Relaxed structures: P6/mmm LaGa2(0001) on P63/mmc GaSe(0001)

3 cells of LaGa2(0001) on 4 of GaSe(0001), with [01-10] along [11-20]; the film is strained by +1.3% and +1.3% in the plane and −1.5% along its normal. The learned potential PET-MAD placed the film on the substrate, for up to three pairs of terminations. DFT then relaxed up to 6 Å on each side of the interface, with the rest of the substrate held and the rest of the film rigid, and the same atoms of each slab alone.

The interface (42 Ga, 9 La and 24 Se atoms), relaxed in r2SCAN+rVV10:
75
Lattice="7.515 0 0 -3.7575 6.5082 0 0 0 48" pbc="T T F"
Se -0.001 2.173 7.156
Se 3.756 2.173 7.156
Se -1.88 5.427 7.156
Se 1.878 5.427 7.156
Ga 1.877 1.087 8.319
Ga 5.634 1.087 8.319
Ga -0.002 4.341 8.319
Ga 3.755 4.341 8.319
Ga 1.88 1.084 10.76
Ga 5.637 1.084 10.76
Ga 0.001 4.339 10.76
Ga 3.759 4.339 10.76
Se 0 2.169 11.921
Se 3.758 2.169 11.921
Se -1.879 5.423 11.921
Se 1.879 5.423 11.921
Se 1.879 1.085 15.18
Se 5.636 1.085 15.18
Se 0 4.339 15.18
Se 3.757 4.339 15.18
Ga 0 2.169 16.34
Ga 3.758 2.169 16.34
Ga -1.879 5.423 16.34
Ga 1.879 5.423 16.34
Ga 0 2.169 18.773
Ga 3.758 2.169 18.773
Ga -1.879 5.423 18.773
Ga 1.879 5.423 18.773
Se 1.879 1.085 19.933
Se 5.636 1.085 19.933
Se 0 4.339 19.933
Se 3.757 4.339 19.933
Se 0 2.169 23.192
Se 3.758 2.169 23.192
Se -1.879 5.423 23.192
Se 1.879 5.423 23.192
Ga 0.042 4.314 24.295
Ga 1.857 1.092 24.357
Ga 3.743 4.351 24.353
Ga 5.539 1.141 24.457
Ga 6.96 0.327 26.259
Ga 0.259 4.193 26.748
Ga 2.253 1.136 26.804
Ga 3.92 4.018 26.8
Se -1.694 5.337 27.706
Se 0.261 2.089 28.095
Se 2.085 5.232 28.094
Se 4.061 2.015 28.296
La 5.982 0.859 30.454
La 2.225 3.028 30.484
La -1.484 5.152 30.66
Ga 0.988 0.844 32.557
Ga 3.503 0.852 32.593
Ga -0.259 2.993 32.603
Ga 4.741 2.998 32.604
Ga 1.004 5.186 32.598
Ga 3.49 5.182 32.564
La 6.005 0.838 34.855
La 2.244 3.009 34.852
La -1.51 5.177 34.864
Ga 0.995 0.838 37.022
Ga 3.5 0.838 37.022
Ga -0.258 3.007 37.022
Ga 4.752 3.007 37.022
Ga 0.995 5.177 37.022
Ga 3.5 5.177 37.022
La 6.01 0.837 39.162
La 2.252 3.006 39.162
La -1.505 5.176 39.162
Ga 0.997 0.829 40.979
Ga 3.503 0.829 40.977
Ga -0.254 2.998 40.977
Ga 4.755 2.999 40.979
Ga 0.997 5.168 40.979
Ga 3.503 5.168 40.977

The strained slab of P6/mmm LaGa2(0001) alone (18 Ga and 9 La atoms), relaxed in r2SCAN+rVV10:
27
Lattice="7.515 0 0 -3.7575 6.5082 0 0 0 24" pbc="T T F"
La 6.051 0.812 6.798
La 2.292 2.98 6.798
La -1.464 5.151 6.798
Ga 3.547 0.812 8.687
Ga -0.212 2.982 8.688
Ga 3.546 5.15 8.686
Ga 1.04 0.811 8.793
Ga 4.798 2.98 8.798
Ga 1.04 5.15 8.798
La 6.052 0.813 11.021
La 2.294 2.982 11.021
La -1.463 5.152 11.021
Ga 1.04 0.813 13.171
Ga 3.545 0.813 13.171
Ga -0.212 2.982 13.171
Ga 4.798 2.982 13.171
Ga 1.04 5.151 13.171
Ga 3.545 5.151 13.171
La 6.055 0.812 15.312
La 2.298 2.981 15.312
La -1.46 5.151 15.312
Ga 1.043 0.804 17.129
Ga 3.549 0.804 17.127
Ga -0.209 2.973 17.127
Ga 4.8 2.973 17.129
Ga 1.043 5.143 17.129
Ga 3.549 5.142 17.127

The interface (42 Ga, 9 La and 24 Se atoms), relaxed in r2SCAN+rVV10:
75
Lattice="7.515 0 0 -3.7575 6.5082 0 0 0 48" pbc="T T F"
Se -0.001 2.173 6.961
Se 3.756 2.173 6.961
Se -1.88 5.427 6.961
Se 1.878 5.427 6.961
Ga 1.877 1.087 8.124
Ga 5.634 1.087 8.124
Ga -0.002 4.341 8.124
Ga 3.755 4.341 8.124
Ga 1.88 1.084 10.565
Ga 5.637 1.084 10.565
Ga 0.001 4.339 10.565
Ga 3.759 4.339 10.565
Se 0 2.169 11.726
Se 3.758 2.169 11.726
Se -1.879 5.423 11.726
Se 1.879 5.423 11.726
Se 1.879 1.085 14.986
Se 5.636 1.085 14.986
Se 0 4.339 14.986
Se 3.757 4.339 14.986
Ga 0 2.169 16.145
Ga 3.758 2.169 16.145
Ga -1.879 5.423 16.145
Ga 1.879 5.423 16.145
Ga 0 2.169 18.578
Ga 3.758 2.169 18.578
Ga -1.879 5.423 18.578
Ga 1.879 5.423 18.578
Se 1.879 1.085 19.738
Se 5.636 1.085 19.738
Se 0 4.339 19.738
Se 3.757 4.339 19.738
Se 0 2.169 22.998
Se 3.758 2.169 22.998
Se -1.879 5.423 22.998
Se 1.879 5.423 22.998
Ga 5.638 1.086 24.15
Ga 3.757 4.339 24.146
Ga 1.877 1.085 24.151
Ga 0.001 4.336 24.155
Ga 1.888 1.062 26.578
Ga 5.618 1.085 26.577
Ga 0.012 4.344 26.588
Ga 3.764 4.334 26.566
Se 3.74 2.171 27.744
Se -1.872 5.402 27.746
Se 1.898 5.435 27.745
Se -0.002 2.155 27.752
Ga -0.083 2.008 30.672
Ga 2.408 6.319 30.82
Ga 2.442 2.005 30.871
Ga -1.352 4.191 30.869
Ga 3.674 4.168 30.929
Ga -0.093 6.343 30.907
La 4.954 1.995 32.721
La 1.153 4.156 32.718
La -2.608 6.366 32.721
Ga -0.088 2.003 34.974
Ga 2.417 2.003 34.974
Ga -1.34 4.172 34.974
Ga 3.67 4.172 34.974
Ga -0.088 6.341 34.974
Ga 2.417 6.341 34.974
La 4.928 2.003 37.077
La 1.171 4.173 37.077
La -2.587 6.342 37.077
Ga -0.088 1.998 39.362
Ga 2.416 1.998 39.4
Ga -1.341 4.168 39.4
Ga 3.67 4.168 39.362
Ga -0.088 6.337 39.362
Ga 2.416 6.337 39.4
La 4.921 2.004 41.256
La 1.163 4.173 41.256
La -2.594 6.342 41.256

The strained slab of P6/mmm LaGa2(0001) alone (18 Ga and 9 La atoms), relaxed in r2SCAN+rVV10:
27
Lattice="7.515 0 0 -3.7575 6.5082 0 0 0 24" pbc="T T F"
Ga -0.09 2.004 6.726
Ga 2.415 2.003 6.725
Ga -1.343 4.173 6.725
Ga 3.667 4.173 6.726
Ga -0.09 6.342 6.726
Ga 2.415 6.342 6.725
La 4.92 2.004 8.584
La 1.163 4.173 8.584
La -2.595 6.343 8.584
Ga -0.091 2.003 10.867
Ga 2.414 2.003 10.867
Ga -1.344 4.173 10.867
Ga 3.666 4.173 10.867
Ga -0.091 6.342 10.867
Ga 2.414 6.342 10.867
La 4.925 2.004 12.97
La 1.167 4.173 12.97
La -2.59 6.343 12.97
Ga -0.091 1.999 15.255
Ga 2.413 1.999 15.293
Ga -1.345 4.168 15.293
Ga 3.666 4.169 15.255
Ga -0.091 6.338 15.255
Ga 2.413 6.338 15.293
La 4.917 2.004 17.15
La 1.16 4.174 17.15
La -2.598 6.343 17.15
